Relaxed structures: W(110) on Ti-ended CaTiO3(010) (orthorhombic perovskite structure)

The metal film is strained to fit the substrate, and the learned potential PET-MAD placed it. DFT then relaxed the substrate's upper half and the film's two nearest planes, with the rest of the film rigid.

The interface (16 Ca, 48 O, 16 Ti and 32 W atoms), relaxed in r2SCAN+rVV10:
112
Lattice="0 5.4347 0 -10.701 0 0 0 0 33.2787" pbc="T T F"
O -7.679 2.584 5.5
O -2.329 2.584 5.5
O -5.696 5.302 5.5
O -0.345 5.302 5.5
Ca -7.94 0.269 5.69
Ca -2.589 0.269 5.69
Ca -5.434 2.986 5.691
Ca -0.084 2.986 5.691
O -9.622 1.613 7.121
O -4.272 1.613 7.121
O -9.102 4.331 7.121
O -3.751 4.331 7.121
Ti -10.699 0.054 7.351
Ti -5.349 0.054 7.351
Ti -8.026 2.772 7.351
Ti -2.675 2.772 7.351
O -6.944 1.084 7.67
O -1.594 1.084 7.67
O -6.43 3.801 7.67
O -1.079 3.801 7.67
O -10.303 0.097 9.313
O -4.952 0.097 9.313
Ca -5.385 2.488 9.345
Ca -0.034 2.488 9.345
O -8.423 2.814 9.313
O -3.073 2.814 9.313
Ca -7.991 5.206 9.345
Ca -2.64 5.206 9.345
O -6.907 1.139 10.911
O -1.557 1.139 10.911
O -6.469 3.857 10.911
O -1.118 3.857 10.911
Ti -8.031 2.702 11.201
Ti -2.68 2.702 11.201
Ti -10.696 5.419 11.201
Ti -5.346 5.419 11.201
O -9.584 1.579 11.523
O -4.233 1.579 11.523
O -9.143 4.296 11.523
O -3.793 4.296 11.523
Ca -8.086 0.227 13.128
Ca -2.705 0.217 13.105
O -7.636 2.599 13.144
O -2.255 2.618 13.134
Ca -10.631 2.946 13.132
Ca -5.324 2.948 13.097
O -0.399 5.319 13.145
O -5.759 5.352 13.13
O -4.277 1.616 14.735
O -9.604 1.593 14.832
O -9.134 4.314 14.79
O -3.763 4.313 14.752
Ti -5.353 0.031 14.976
Ti -0.028 0.027 15.043
Ti -2.649 2.715 14.98
Ti -8.01 2.759 15.04
O -1.635 1.082 15.297
O -6.431 3.868 15.273
O -6.9 1.119 15.391
O -1.11 3.781 15.384
Ca -5.433 2.571 16.808
O -10.479 0.04 16.945
O -8.247 2.837 16.945
Ca -2.545 5.137 16.894
O -4.872 0.091 16.969
Ca -10.586 2.552 17.019
O -3.128 2.78 16.972
Ca -8.137 5.314 16.98
Ti -5.34 0.084 18.771
O -1.593 0.987 18.785
O -6.446 1.656 18.813
Ti -2.669 2.537 18.771
O -1.229 3.707 18.841
O -9.359 1.341 18.947
Ti -8.007 2.759 18.946
O -6.795 4.399 18.872
O -9.362 4.054 18.988
Ti -0.006 5.346 18.95
O -4.008 4.067 19.315
O -4.023 1.345 19.5
W -9.362 1.335 21.029
W -1.347 0.81 21.08
W -6.673 1.853 21.076
W -4.029 2.751 21.1
W -1.296 3.528 21.057
W -9.365 4.051 21.06
W -6.734 4.569 21.071
W -3.988 5.364 21.105
W -8.023 0.275 23.277
W -5.344 0.971 23.258
W -2.679 1.7 23.26
W -0.005 2.396 23.276
W -8.024 2.991 23.297
W -5.351 3.686 23.27
W -2.672 4.419 23.271
W -0.001 5.111 23.295
W -1.337 0.656 25.49
W -9.362 1.335 25.49
W -6.687 2.014 25.49
W -4.012 2.694 25.49
W -1.337 3.373 25.49
W -9.362 4.052 25.49
W -6.687 4.732 25.49
W -4.012 5.411 25.49
W -8.025 0.316 27.726
W -5.349 0.995 27.726
W -2.674 1.675 27.726
W -10.7 2.354 27.726
W -8.025 3.033 27.726
W -5.349 3.713 27.726
W -2.674 4.392 27.726
W -10.7 5.071 27.726

The substrate's slab alone (16 Ca, 48 O and 16 Ti atoms), relaxed in r2SCAN+rVV10:
80
Lattice="0 5.4347 0 -10.701 0 0 0 0 33.2787" pbc="T T F"
O -7.679 2.584 5.5
O -2.329 2.584 5.5
O -5.696 5.302 5.5
O -0.345 5.302 5.5
Ca -7.94 0.269 5.69
Ca -2.589 0.269 5.69
Ca -5.434 2.986 5.691
Ca -0.084 2.986 5.691
O -9.622 1.613 7.121
O -4.272 1.613 7.121
O -9.102 4.331 7.121
O -3.751 4.331 7.121
Ti -10.699 0.054 7.351
Ti -5.349 0.054 7.351
Ti -8.026 2.772 7.351
Ti -2.675 2.772 7.351
O -6.944 1.084 7.67
O -1.594 1.084 7.67
O -6.43 3.801 7.67
O -1.079 3.801 7.67
O -10.303 0.097 9.313
O -4.952 0.097 9.313
Ca -5.385 2.488 9.345
Ca -0.034 2.488 9.345
O -8.423 2.814 9.313
O -3.073 2.814 9.313
Ca -7.991 5.206 9.345
Ca -2.64 5.206 9.345
O -6.907 1.139 10.911
O -1.557 1.139 10.911
O -6.469 3.857 10.911
O -1.118 3.857 10.911
Ti -8.031 2.702 11.201
Ti -2.68 2.702 11.201
Ti -10.696 5.419 11.201
Ti -5.346 5.419 11.201
O -9.584 1.579 11.523
O -4.233 1.579 11.523
O -9.143 4.296 11.523
O -3.793 4.296 11.523
Ca -8.082 0.235 13.14
Ca -2.731 0.235 13.14
O -7.6 2.604 13.118
O -2.249 2.604 13.118
Ca -10.646 2.952 13.139
Ca -5.295 2.952 13.139
O -5.778 5.321 13.118
O -0.427 5.321 13.118
O -9.571 1.532 14.683
O -4.22 1.532 14.683
O -9.158 4.25 14.683
O -3.808 4.25 14.683
Ti -5.372 0.068 14.989
Ti -0.022 0.068 14.989
Ti -8.007 2.785 14.989
Ti -2.656 2.785 14.989
O -6.903 1.116 15.343
O -1.553 1.116 15.343
O -6.475 3.834 15.343
O -1.125 3.834 15.343
O -10.269 0.071 16.919
O -4.918 0.071 16.919
O -8.461 2.788 16.919
O -3.11 2.788 16.919
Ca -5.443 2.539 17.064
Ca -0.092 2.539 17.064
Ca -7.936 5.256 17.064
Ca -2.586 5.256 17.064
O -6.818 1.285 18.559
O -1.468 1.285 18.559
O -6.561 4.002 18.558
O -1.211 4.002 18.558
Ti -8.127 2.629 18.724
Ti -2.776 2.629 18.724
Ti -10.603 5.346 18.724
Ti -5.253 5.346 18.724
O -9.535 1.545 19.09
O -4.184 1.545 19.09
O -9.195 4.262 19.09
O -3.845 4.262 19.09

The strained film alone (32 W atoms), relaxed in r2SCAN+rVV10:
32
Lattice="0 5.4347 0 -10.701 0 0 0 0 33.2787" pbc="T T F"
W -0.082 0.279 21.153
W -8.108 0.959 21.153
W -5.433 1.638 21.153
W -2.757 2.317 21.153
W -0.082 2.997 21.153
W -8.108 3.676 21.153
W -5.433 4.355 21.153
W -2.757 5.035 21.153
W -4.105 0.628 23.295
W -1.43 1.308 23.295
W -9.455 1.987 23.295
W -6.78 2.666 23.295
W -4.105 3.346 23.295
W -1.43 4.025 23.295
W -9.455 4.704 23.295
W -6.78 5.384 23.295
W -0.093 0.287 25.513
W -8.119 0.967 25.513
W -5.443 1.646 25.513
W -2.768 2.325 25.513
W -0.093 3.005 25.513
W -8.119 3.684 25.513
W -5.443 4.364 25.513
W -2.768 5.043 25.513
W -4.106 0.627 27.748
W -1.431 1.306 27.748
W -9.456 1.986 27.748
W -6.781 2.665 27.748
W -4.106 3.344 27.748
W -1.431 4.024 27.748
W -9.456 4.703 27.748
W -6.781 5.382 27.748
